Relaxed surfaces of TiAl9Cu5S20 (C2/m)

Miller indices refer to the conventional cell with roughly a = 12.1 Å, b = 7.0 Å, c = 28.9 Å, beta = 98.0°. A slab's termination, or an adsorbate's site, needn't be the most stable one. Unless it was free, the lattice is the bulk crystal's, which may come from another functional.

A (111) slab (36 Al, 20 Cu, 80 S and 4 Ti atoms), relaxed in r2SCAN with the first 56 atoms held:
140
Lattice="7.0092 0 0 -0.0925 29.8082 0 0 0 27.0581" pbc="T T F"
S 3.456 15.79 11.411
S 6.988 0.706 11.482
Al 3.467 8.253 11.513
S 6.949 15.787 11.537
Al 6.908 23.204 11.517
S 3.484 0.752 11.615
S 1.821 6.575 12.03
S 5.121 6.579 12.028
Cu 6.985 2.888 12.098
Cu 3.4 25.262 12.096
Al 1.641 28.98 12.097
Al 5.145 28.98 12.097
S 1.548 21.554 12.166
S 5.268 21.562 12.166
S 3.459 12.259 12.642
S 6.899 27.405 12.581
Al 3.476 4.953 12.68
Al 6.911 19.913 12.682
S 3.395 27.452 12.713
S 6.965 12.328 12.793
Cu 3.425 14.424 13.234
S 1.614 18.199 13.22
S 5.277 18.196 13.18
S 1.832 3.321 13.33
S 5.131 3.326 13.328
Cu 6.977 7.018 13.262
Al 1.713 10.729 13.261
Al 5.216 10.735 13.262
S 3.468 9.154 13.744
Al 3.485 1.65 13.846
Ti 6.944 16.554 13.846
S 6.916 23.902 13.814
S 6.971 9.206 13.878
S 3.41 23.954 13.948
Al 1.662 22.373 14.43
Al 5.166 22.379 14.431
Cu 6.911 26.09 14.43
S 1.747 29.782 14.364
S 5.047 29.787 14.362
S 1.602 14.912 14.512
S 5.265 14.91 14.472
Cu 3.454 18.684 14.458
S 6.923 20.78 14.899
S 3.483 5.657 14.979
Al -0.032 13.195 15.01
S 3.419 20.849 15.05
Al 3.402 28.155 15.012
S 6.988 5.703 15.111
S 1.61 11.546 15.526
S 5.33 11.554 15.526
Cu 6.996 0.412 15.594
Al 1.733 4.128 15.595
Al 5.238 4.128 15.595
Cu 3.479 7.846 15.596
S 1.758 26.529 15.664
S 5.058 26.533 15.662
S 1.689 19.474 7.141
S 3.441 25.016 7.747
S 4.901 20.328 7.917
S 6.805 25.678 7.99
Ti 3.226 18.362 8.279
S 1.338 29.48 8.311
S 4.941 16.619 8.52
Cu 0.108 20.257 8.505
S 5.597 2.302 8.703
S 1.705 16.525 8.678
Al 5.312 24.003 8.714
Al 1.505 24.407 8.706
S 6.972 6.955 8.932
S 3.981 21.884 8.859
Cu 3.489 26.918 8.943
S 0.19 22.541 9.036
S 3.591 7.471 9.137
Al 6.563 0.296 9.338
Al 3.519 14.861 9.349
S 1.919 13.166 9.434
S 5.108 13.164 9.47
S 5.193 28.23 9.736
Al 1.886 6.195 9.8
S 1.695 28.026 9.774
S 6.566 3.714 9.941
Al 5.134 5.857 9.862
Cu 3.784 2.205 10.035
Cu 6.969 8.926 10.141
S 3.275 4.362 10.152
Al 6.809 26.529 10.286
Al 3.507 11.771 10.417
S 6.857 18.971 10.445
S 3.293 18.98 10.488
Cu 0.012 13.467 10.718
Ti 1.594 17.298 10.836
Al 5.148 17.356 10.817
S 1.84 9.938 10.916
S 5.112 9.95 10.938
Cu 3.4 21.245 10.949
S 5.249 24.78 10.869
S 1.517 24.904 10.917
S 3.502 2.563 16.103
S 6.997 2.608 16.199
Al 6.944 9.892 16.162
Al 3.408 24.873 16.235
S 3.481 17.226 16.318
S -0.05 17.247 16.369
Al 1.757 15.606 16.647
S 1.621 8.312 16.744
Ti 5.292 15.494 16.651
S 5.351 8.241 16.763
Cu -0.057 19.588 16.833
S 1.763 23.206 16.76
S 5.062 23.22 16.757
Cu 3.45 11.942 16.872
Al 3.425 21.592 17.241
Al 0.068 6.605 17.361
S 0.081 14.12 17.429
S 3.408 28.814 17.541
S 6.914 28.796 17.457
S 3.494 14.355 17.589
Cu 6.92 24.129 17.634
Al 3.462 18.903 17.724
S 1.694 4.973 17.909
S 5.397 5.012 17.936
Al 1.696 27.118 17.858
Al 5.123 27.117 17.856
Cu 3.5 1.285 17.994
Cu 1.211 12.303 18.187
S 1.749 20.101 18.203
S 5.142 20.136 18.206
Al 0.011 3.351 18.398
S 6.77 10.576 18.516
S 3.41 25.709 18.541
Cu 3.523 5.982 18.749
Al 7 0.644 18.848
Al 1.75 9.055 18.901
S 2.896 11.086 18.907
S 6.915 25.991 18.854
Al 5.435 8.682 18.986
S 1.68 1.89 19.346
S 5.323 1.905 19.343
S 0.175 7.486 19.69
S 3.551 7.921 19.91

A (111) slab (36 Al, 20 Cu, 80 S and 4 Ti atoms), relaxed in r2SCAN with the first 50 atoms held:
140
Lattice="7.0092 0 0 -0.0925 29.8082 0 0 0 26.4147" pbc="T T F"
S 1.561 28.137 11.387
S 5.271 28.132 11.389
S 1.779 13.26 11.497
S 5.125 13.262 11.537
Cu -0.032 17.035 11.483
Al 1.68 20.729 11.456
Al 5.186 20.723 11.455
Cu 3.425 24.44 11.455
S 3.437 19.13 11.924
S -0.002 4.007 12.004
Al 3.491 11.545 12.035
Al 6.926 26.505 12.037
S 3.503 4.054 12.136
S 6.943 19.199 12.075
Al 1.752 2.478 12.62
Al 5.257 2.478 12.62
Cu -0.007 6.196 12.621
S 1.845 9.904 12.551
S 5.134 9.896 12.551
Cu 3.418 28.571 12.619
S 1.572 24.883 12.687
S 5.281 24.879 12.689
S 0.002 0.898 13.102
S 3.507 0.944 13.235
Al 3.494 8.255 13.2
S 3.453 15.672 13.18
Al 6.935 23.205 13.203
S 6.946 15.668 13.306
S 1.581 21.53 13.719
S 5.291 21.526 13.72
Cu -0.016 10.272 13.769
Ti 1.716 14.079 13.786
Al 5.22 14.079 13.786
Cu 3.447 17.887 13.803
S 1.85 6.629 13.853
S 5.149 6.632 13.852
S 3.494 12.49 14.266
S -0.075 27.214 14.337
Al 3.505 4.953 14.368
S -0.022 12.487 14.392
Al 6.946 19.904 14.372
S 3.429 27.26 14.47
S 1.859 3.275 14.885
S 5.159 3.279 14.883
S 1.586 18.254 15.021
S 5.306 18.262 15.021
Cu 3.438 21.962 14.951
Al 1.679 25.68 14.952
Al 5.183 25.68 14.952
Cu -0.079 29.396 14.953
S -0.03 17.35 7.09
S 3.415 17.359 7.445
S 5.092 22.904 7.637
S 1.729 8.122 7.94
S 5.255 8.117 7.94
Al -0.014 9.361 7.94
Al 1.555 15.981 8.123
S 6.934 14.298 8.222
Ti 5.337 16.07 8.152
S 3.45 14.449 8.316
Cu -0.027 19.185 8.318
S 3.391 28.435 8.286
S 1.913 23.741 8.379
S 0.017 28.983 8.481
Al -0.011 6.52 8.774
Al 3.558 21.816 8.814
S 1.588 4.84 8.857
S 5.403 4.835 8.865
Cu 3.516 12.448 8.872
Cu 6.678 23.604 8.995
S 1.855 20.12 9.064
S 5.087 19.944 9.184
Al 1.536 27.374 9.235
Al 5.318 27.717 9.173
S 2.842 25.222 9.414
Cu 3.504 0.609 9.486
S 6.659 25.862 9.537
Al 3.41 18.36 9.635
S -0.016 10.709 9.653
Al -0.003 3.453 9.798
S 3.493 10.566 9.798
Cu 3.495 5.252 10.109
Cu 6.942 13.012 10.115
S 5.376 1.647 10.269
S 1.667 1.676 10.288
Al 1.773 9.015 10.303
Al 5.211 9.012 10.305
S 1.825 16.65 10.299
S 5.114 16.616 10.355
Al 0.036 0.04 10.82
S -0.01 7.551 10.827
Ti 3.415 14.867 10.832
S 3.491 7.49 10.889
S 6.939 22.315 10.946
S 3.473 22.252 11.015
Al 3.514 1.651 15.536
S -0.01 9.002 15.519
S -0.061 24.111 15.46
S 3.433 24.15 15.544
S 3.495 8.97 15.618
Al 6.955 16.591 15.623
Al 1.668 7.432 16.145
Al 5.325 7.432 16.146
S 1.655 14.901 16.12
S 5.337 14.891 16.09
S 1.795 29.786 16.075
S 5.056 29.791 16.074
Cu 0.006 3.666 16.243
Cu 3.509 11.178 16.204
S -0.006 5.827 16.553
Ti 0.012 13.112 16.602
S 3.498 6.028 16.699
Al 3.431 28.168 16.737
S 3.449 20.52 16.809
Cu 3.511 15.868 16.948
S -0.055 20.526 16.927
Al 1.663 18.84 17.214
Al 5.242 18.842 17.216
Cu -0.061 22.818 17.344
S 1.801 26.5 17.28
S 5.068 26.502 17.276
Al -0.012 10.109 17.505
S 1.641 11.711 17.478
S 5.363 11.728 17.473
Cu 3.51 4.273 17.835
Al 3.436 24.85 17.754
S -0.05 17.402 17.883
S 3.516 2.192 18.008
S 0.012 2.296 18.024
Cu -0.07 27.36 18.114
S 3.451 17.707 18.2
Al 3.445 22.152 18.227
Al 1.672 0.638 18.259
Al 5.365 0.639 18.259
S 1.059 8.245 18.475
S 5.927 8.246 18.475
S 1.762 23.41 18.708
S 5.129 23.414 18.697
S 3.428 29.081 18.949
S -0.078 29.2 19.32

A (20-3) slab (36 Al, 20 Cu, 80 S and 4 Ti atoms), relaxed in r2SCAN with the first 54 atoms held:
140
Lattice="6.9901 0 0 3.495 31.9597 0 0 0 25.4294" pbc="T T F"
S 3.495 21.86 10.668
S 1.848 5.977 10.767
S 5.142 5.977 10.767
S 6.99 21.885 10.818
Al 3.495 4.236 10.968
Al 5.242 20.247 11.006
Al 8.738 20.247 11.006
S 1.847 2.494 11.172
S 5.143 2.494 11.172
S 3.495 18.598 11.183
Cu 6.99 9.57 11.346
S 6.99 18.632 11.336
Al 3.495 0.779 11.522
Cu 3.495 23.897 11.676
S 3.495 14.967 11.781
S 6.99 14.978 11.861
S 5.342 31.019 11.871
S 8.638 31.019 11.871
Ti 1.748 13.3 12.074
Ti 5.243 13.3 12.074
Al 6.99 29.279 12.074
S 3.495 11.621 12.288
S 5.342 27.54 12.278
S 8.638 27.54 12.278
S 6.99 11.632 12.368
Cu 6.99 2.702 12.473
Al 6.99 25.821 12.627
S 3.495 7.967 12.813
Cu 3.495 17.029 12.802
S 6.99 8.002 12.966
S 5.342 24.106 12.977
S 8.638 24.106 12.977
Al 1.747 6.352 13.143
Al 5.243 6.352 13.143
Al 6.99 22.364 13.181
S 3.495 4.714 13.331
S 5.343 20.622 13.382
S 8.637 20.622 13.382
S 6.99 4.739 13.481
Cu 3.495 27.744 13.577
Al 6.99 18.903 13.729
Cu 3.495 9.963 13.838
S 3.495 1.055 13.914
S 6.99 1.077 14.06
S 5.351 17.168 14.073
S 8.629 17.168 14.073
Al 5.242 31.398 14.248
Al 8.738 31.398 14.248
Al 6.99 15.456 14.297
S 6.99 29.755 14.434
S 1.636 13.678 14.475
S 5.354 13.678 14.475
S 3.495 29.777 14.581
Cu 3.495 20.825 14.68
S 6.99 10.41 7.218
S 3.495 10.544 7.446
S 4.562 26.85 7.459
S 9.418 26.85 7.459
S 6.99 7.4 7.789
S 5.121 23.244 7.754
S 8.859 23.244 7.754
Cu 6.99 19.742 7.921
S 3.495 7.4 8.007
Al 1.742 8.996 7.963
Al 5.248 8.996 7.963
Al 3.495 24.821 8.071
S 6.99 3.758 8.212
Al 3.495 21.728 8.407
S 4.98 19.824 8.478
S 9 19.824 8.478
S 3.495 3.797 8.558
Cu 6.99 12.065 8.687
Cu 6.99 30.594 8.716
S 6.99 0.659 8.815
S 1.884 16.33 8.788
S 5.107 16.33 8.788
S 3.495 0.719 8.88
Al 1.683 2.313 8.917
Al 5.307 2.313 8.917
Al 3.495 17.98 8.995
Cu 6.99 23.481 9.102
Cu 6.99 5.749 9.337
Al 3.495 14.834 9.471
S 1.884 12.931 9.601
S 5.106 12.931 9.601
S 6.99 28.691 9.599
Al 3.495 11.156 9.732
S 3.495 28.885 9.752
Al 5.161 27.203 9.881
Al 8.819 27.203 9.881
Cu 6.99 16.625 10.117
S 6.99 25.585 10.092
S 1.888 9.45 10.21
S 5.102 9.45 10.21
S 3.495 25.545 10.235
Al 3.495 7.654 10.387
Cu 3.495 30.976 10.414
Al 6.99 12.027 14.887
S 1.616 10.223 15.036
S 5.374 10.223 15.036
S 6.99 26.194 15.043
Cu 3.495 3.127 15.069
S 3.495 26.127 15.123
Al 6.99 8.407 15.368
Al 5.28 24.587 15.357
Al 8.7 24.587 15.357
S 1.622 6.717 15.602
S 5.368 6.717 15.602
S 6.99 22.975 15.581
Al 6.99 4.845 15.75
S 3.495 22.858 15.7
Cu 3.495 14.013 15.899
Al 6.99 1.707 16.237
Cu 6.99 28.228 16.223
Al 5.134 17.44 16.325
Al 8.846 17.44 16.325
S 6.99 18.99 16.347
S 1.618 3.345 16.446
S 5.372 3.345 16.446
S 3.495 19.142 16.409
Cu 3.495 7.487 16.544
Cu 6.99 21.072 16.453
S 6.99 15.93 16.661
Al 3.495 29.913 16.845
S 4.982 31.819 16.762
S 8.998 31.819 16.762
S 3.495 15.982 17.056
Ti 1.771 10.585 17.287
Ti 5.219 10.585 17.287
S 6.99 12.245 17.301
Al 3.495 26.755 17.337
Cu 6.99 31.878 17.33
S 3.495 12.237 17.383
S 5.101 28.42 17.553
S 8.879 28.42 17.553
Al 3.495 23.83 17.653
S 6.99 9.005 17.781
S 5.238 25.048 17.867
S 8.742 25.048 17.867
S 3.495 9.102 18.07

A (112) slab (36 Al, 20 Cu, 80 S and 4 Ti atoms), relaxed in r2SCAN with the first 53 atoms held:
140
Lattice="7.0092 0 0 3.393 31.9939 0 0 0 25.4652" pbc="T T F"
S 8.611 15.604 10.727
S 3.391 31.518 10.73
Al 6.977 13.824 10.904
Al 5.145 29.876 10.916
Al 8.65 29.876 10.916
S 1.61 12.109 11.11
S 5.33 12.117 11.113
S 6.899 28.239 11.105
S 3.395 28.261 11.244
Cu 3.454 19.323 11.361
Al 6.98 10.377 11.45
Cu 3.499 1.536 11.594
S 6.916 24.57 11.679
S 1.625 8.662 11.795
S 5.335 8.659 11.795
S 3.41 24.597 11.82
Al 6.991 6.918 11.997
Al 5.166 22.96 12.008
Al 8.671 22.955 12.007
S 1.635 5.178 12.198
S 5.344 5.174 12.2
S 6.923 21.303 12.177
S 3.419 21.343 12.338
Cu 3.47 12.256 12.376
Al 7 3.46 12.543
Cu 6.911 26.609 12.683
S 6.938 17.673 12.782
S 1.646 1.742 12.884
S 5.355 1.737 12.885
S 3.423 17.647 12.905
Al 0 0 13.087
Al 1.696 15.997 13.087
Ti 5.201 15.997 13.087
S 6.98 14.347 13.269
S 5.047 30.257 13.29
S 8.757 30.252 13.291
S 3.464 14.321 13.393
Cu 3.491 5.385 13.491
Al 3.402 28.534 13.632
S 6.983 10.651 13.837
Cu 6.932 19.738 13.798
S 3.479 10.691 13.998
S 5.058 26.82 13.975
S 8.767 26.816 13.976
Al 1.731 9.039 14.168
Al 5.236 9.034 14.167
Al 3.411 25.076 14.178
S 6.992 7.397 14.354
S 5.067 23.335 14.379
S 8.777 23.332 14.38
S 3.486 7.424 14.496
Cu 6.903 30.458 14.581
Al 3.422 21.617 14.725
S 3.351 20.201 7.201
S 2.425 4.468 7.393
S 4.557 4.471 7.394
S 6.852 20.196 7.411
S 3.424 17.07 7.672
S 1.889 0.865 7.781
S 5.107 0.869 7.779
Al 5.066 18.714 7.923
Ti 8.685 18.708 7.944
S 6.919 17.017 7.988
Al 3.495 2.45 8.052
S 3.456 13.32 8.099
S 6.961 13.433 8.532
S 5.322 29.506 8.506
S 8.476 29.508 8.504
Al 6.895 31.277 8.463
Cu 3.418 21.874 8.645
Cu 6.983 8.251 8.684
S 5.303 26.024 8.736
S 8.506 26.02 8.735
S 3.469 10.249 8.802
S 6.97 10.338 8.797
Al 1.774 11.915 8.851
Al 5.15 11.922 8.854
Al 6.904 27.745 8.902
Cu 7.003 1.114 9.039
Cu 3.372 15.324 9.167
Al 6.903 24.505 9.412
S 6.994 6.331 9.52
S 8.51 22.592 9.539
S 5.289 22.626 9.558
S 3.488 6.518 9.685
Al 1.817 4.848 9.804
Al 5.164 4.849 9.806
Al 6.891 20.874 9.766
S 6.997 3.23 10.004
Cu 3.401 26.209 10.053
S 3.492 3.21 10.196
S 5.3 19.101 10.162
S 8.568 19.062 10.186
Ti 6.856 17.219 10.31
Cu 3.478 8.601 10.354
S 5.171 15.573 10.688
S 6.897 31.494 10.747
Cu 6.996 12.681 14.932
S 3.498 3.768 15.031
S 7.002 3.838 14.953
S 5.045 19.848 14.954
S 8.815 19.852 14.956
Al 1.711 2.236 15.266
Al 5.286 2.234 15.265
Al 3.427 18.118 15.345
S 7.005 0.633 15.486
S 1.826 16.339 15.506
S 3.499 0.502 15.605
S 5.108 16.347 15.554
Ti 3.495 14.467 15.684
Cu 6.923 23.536 15.827
Cu 6.996 5.872 16.139
Al 3.477 11.309 16.168
Al 5.323 27.169 16.202
Al 8.505 27.172 16.202
S 3.407 28.659 16.219
S 5.129 12.949 16.313
S 1.84 12.96 16.321
S 6.912 28.845 16.373
Cu 3.395 30.735 16.357
Cu 6.99 17.132 16.469
S 1.995 9.48 16.695
S 4.967 9.483 16.696
S 3.412 25.725 16.65
Al 3.488 7.567 16.761
S 6.916 25.622 16.869
Al 3.493 4.405 17.244
Cu 6.986 9.52 17.209
Al 5.272 20.142 17.218
Al 8.587 20.143 17.218
S 3.424 21.699 17.254
S 6.928 21.824 17.333
Cu 3.416 23.782 17.416
S 1.883 6.068 17.46
S 5.098 6.07 17.456
Al 3.497 1.477 17.557
S 3.43 18.644 17.65
S 1.753 2.696 17.774
S 5.243 2.692 17.772
S 6.928 18.71 18.002

A (10-1) slab (36 Al, 20 Cu, 80 S and 4 Ti atoms), relaxed in r2SCAN with the first 51 atoms held:
140
Lattice="6.9901 0 0 0 29.7828 0 0 0 26.3083" pbc="T T F"
S 0 25.61 10.993
S 1.648 1.648 11.391
S 5.342 1.648 11.391
Cu 0 20.311 11.484
Al 1.748 24.028 11.476
Al 5.242 24.028 11.476
Cu 3.495 27.744 11.467
S 1.856 16.605 11.556
S 5.134 16.605 11.556
Al 0 0.026 12.049
S 0 7.329 12.002
S 3.495 22.452 11.961
S 3.495 7.391 12.146
Al 3.495 14.963 12.09
S 0 22.5 12.101
Cu 3.495 2.091 12.632
Al 1.748 5.801 12.622
Al 5.242 5.801 12.622
Cu 0 9.479 12.644
S 1.859 13.248 12.591
S 5.131 13.248 12.591
S 1.648 28.183 12.707
S 5.342 28.183 12.707
S 0 4.226 13.107
S 3.495 4.278 13.25
Al 3.495 11.618 13.225
S 3.495 18.958 13.201
Al 0 26.509 13.225
S 0 19.01 13.344
S 1.648 24.836 13.744
S 5.342 24.836 13.744
Cu 0 13.757 13.806
Al 1.748 17.434 13.829
Al 5.242 17.434 13.829
Cu 3.495 21.145 13.819
S 1.859 9.988 13.86
S 5.131 9.988 13.86
S 0 0.735 14.35
S 3.495 15.845 14.305
Al 3.495 8.273 14.361
S 0 15.907 14.449
Al 0 23.21 14.402
S 3.495 0.784 14.489
S 1.856 6.63 14.895
S 5.134 6.63 14.895
Cu 0 2.925 14.967
Cu 3.495 25.275 14.984
Al 1.748 28.99 14.975
Al 5.242 28.99 14.975
S 1.648 21.588 15.06
S 5.342 21.588 15.06
S 0 20.57 7.089
S 3.495 20.671 7.46
S 1.814 26.289 7.715
S 5.176 26.289 7.715
S 1.718 11.759 7.841
S 5.272 11.759 7.841
S 0 7.246 8.047
Al 0 13.055 7.95
S 3.495 2.094 8.104
Al 1.644 19.277 8.112
Al 5.346 19.277 8.112
S 0 17.562 8.201
Al 3.495 27.551 8.195
S 3.495 17.748 8.325
Cu 0 22.384 8.31
S 1.634 8.545 8.437
S 5.356 8.545 8.437
S 0 2.51 8.542
Al 0 10.254 8.572
Cu 3.495 15.698 8.616
Al 3.495 24.859 8.677
Cu 0 26.869 9.084
Al 1.706 1.051 9.188
Al 5.284 1.051 9.188
S 1.865 23.214 9.166
S 5.125 23.214 9.166
Cu 3.495 3.915 9.321
S 0 29.162 9.485
S 3.495 29.164 9.632
Al 3.495 21.53 9.688
S 3.495 13.985 9.771
S 0 14.175 9.805
Al 0 6.217 10.065
Cu 3.495 8.595 10.204
Cu 0 16.563 10.208
S 1.753 4.915 10.331
S 5.237 4.915 10.331
S 1.855 19.895 10.321
S 5.135 19.895 10.321
Ti 1.782 12.449 10.405
Ti 5.208 12.449 10.405
S 3.495 10.793 10.726
Al 0 3.256 10.845
S 0 10.835 10.793
Al 3.495 18.27 10.919
S 3.495 25.563 10.887
Al 3.495 4.92 15.414
S 0 12.305 15.51
S 3.495 12.359 15.532
S 0 27.407 15.485
S 3.495 27.447 15.528
Al 0 19.819 15.579
Cu 0 7.469 15.672
S 1.659 18.238 16.163
S 5.331 18.238 16.163
S 1.869 3.433 16.263
S 5.121 3.433 16.263
Cu 3.495 14.628 16.326
Ti 1.719 10.841 16.438
Ti 5.271 10.841 16.438
Al 3.495 1.614 16.719
S 3.495 9.122 16.67
Al 0 16.449 16.652
S 0 9.231 16.916
Cu 3.495 19.346 16.952
S 0 23.799 17.032
S 1.815 0.025 17.294
S 5.175 0.025 17.294
Al 1.531 22.012 17.255
Al 5.459 22.012 17.255
Cu 0 26.14 17.381
S 1.586 15.022 17.543
S 5.404 15.022 17.543
Al 0 13.291 17.6
Cu 3.495 7.248 17.716
Al 3.495 28.187 17.66
S 0 20.563 18.012
Cu 0 1.136 18.139
S 3.495 21.385 18.191
S 3.495 25.215 18.264
S 1.637 11.784 18.432
S 5.353 11.784 18.432
Al 1.985 3.741 18.508
Al 5.005 3.741 18.508
S 1.949 26.586 18.56
S 5.041 26.586 18.56
S 3.495 5.47 18.898
S 3.495 2.202 19.139
S 0 3.092 19.382

A (001) slab (36 Al, 20 Cu, 80 S and 4 Ti atoms), relaxed in r2SCAN with the first 104 atoms held:
140
Lattice="6.9901 0 0 0 12.1512 0 0 0 44.1385" pbc="T T F"
Cu 0 0.069 11.641
Cu 3.495 6.145 11.641
Al 3.495 2.096 12.353
Al 0 8.172 12.353
Cu 0 4.12 13.073
Cu 3.495 10.196 13.073
S 3.495 0.186 13.825
S 1.848 3.045 13.828
S 5.142 3.045 13.828
S 0 6.262 13.825
S 1.647 9.121 13.828
S 5.343 9.121 13.828
S 0 0.063 13.914
S 3.495 6.139 13.914
Al 1.747 1.078 15.212
Al 5.243 1.078 15.212
Al 3.495 4.114 15.217
Al 1.748 7.153 15.212
Al 5.242 7.153 15.212
Al 0 10.19 15.217
S 3.495 2.087 16.516
S 0 8.162 16.516
S 0 1.965 16.615
S 1.856 5.188 16.623
S 5.134 5.188 16.623
S 3.495 8.04 16.615
S 1.639 11.264 16.623
S 5.351 11.264 16.623
Cu 0 4.11 17.308
Cu 3.495 10.185 17.308
Al 0 0.069 18.061
Al 3.495 6.145 18.061
Cu 3.495 2.047 18.76
Cu 0 8.123 18.76
S 1.636 1.014 19.578
S 5.354 1.014 19.578
S 0 4.103 19.609
S 3.495 4.17 19.564
S 1.859 7.089 19.578
S 5.131 7.089 19.578
S 0 10.245 19.564
S 3.495 10.178 19.609
Al 0 2.064 20.976
Ti 1.748 5.102 20.976
Ti 5.243 5.102 20.976
Al 3.495 8.14 20.976
Ti 1.748 11.177 20.976
Ti 5.243 11.177 20.976
S 0 0.025 22.343
S 3.495 6.101 22.343
S 1.636 3.114 22.374
S 5.354 3.114 22.374
S 0 6.034 22.388
S 1.859 9.19 22.374
S 5.131 9.19 22.374
S 3.495 12.109 22.388
Cu 3.495 2.081 23.192
Cu 0 8.156 23.192
Al 0 4.058 23.891
Al 3.495 10.134 23.891
Cu 0 0.018 24.644
Cu 3.495 6.094 24.644
S 0 2.163 25.337
S 1.639 5.015 25.329
S 5.351 5.015 25.329
S 3.495 8.239 25.337
S 1.856 11.091 25.329
S 5.134 11.091 25.329
S 3.495 2.041 25.436
S 0 8.117 25.436
Al 3.495 0.014 26.735
Al 1.747 3.05 26.74
Al 5.243 3.05 26.74
Al 0 6.089 26.735
Al 1.748 9.126 26.74
Al 5.242 9.126 26.74
S 0 4.065 28.038
S 3.495 10.14 28.038
S 1.848 1.083 28.124
S 5.142 1.083 28.124
S 3.495 3.942 28.127
S 1.647 7.159 28.124
S 5.343 7.159 28.124
S 0 10.017 28.127
Cu 0 0.008 28.879
Cu 3.495 6.083 28.879
Al 3.495 2.032 29.599
Al 0 8.107 29.599
Cu 0 4.059 30.311
Cu 3.495 10.134 30.311
S 3.495 0.124 31.069
S 1.847 2.983 31.072
S 5.143 2.983 31.072
S 0 6.2 31.069
S 1.648 9.059 31.072
S 5.342 9.059 31.072
S 0 0.003 31.153
S 3.495 6.078 31.153
Al 1.748 1.016 32.456
Al 5.242 1.016 32.456
Al 3.495 4.054 32.456
Al 1.747 7.092 32.456
Al 5.243 7.092 32.456
Al 0 10.13 32.456
Cu 0 0.104 8.023
S 0 2.318 7.987
S 1.839 11.007 7.991
S 5.151 11.007 7.991
S 3.495 2.097 8.108
S 0 8.004 8.191
Al 3.495 0.013 9.315
Al 1.736 2.825 9.485
Al 5.254 2.825 9.485
Al 1.575 9.322 9.535
Al 5.415 9.322 9.535
Al 0 6.411 9.817
S 0 4.238 10.512
S 3.495 4.006 10.736
S 3.495 10.124 10.677
S 1.876 1.052 10.911
S 5.114 1.052 10.911
S 1.741 7.309 10.893
S 5.249 7.309 10.893
S 0 10.107 10.985
S 3.495 2.029 33.742
S 3.495 7.994 33.84
S 0 8.109 33.833
S 1.669 11.206 33.816
S 5.321 11.206 33.816
S 1.87 5.126 33.915
S 5.12 5.126 33.915
S 0 1.827 34.049
Cu 0 4.012 34.206
Cu 3.495 10.118 34.203
Al 3.495 6.202 35.218
Al 0 11.924 35.188
Cu 0 9.177 35.739
S 0 10.854 37.081
S 2.469 6.771 37.183
S 4.521 6.771 37.183
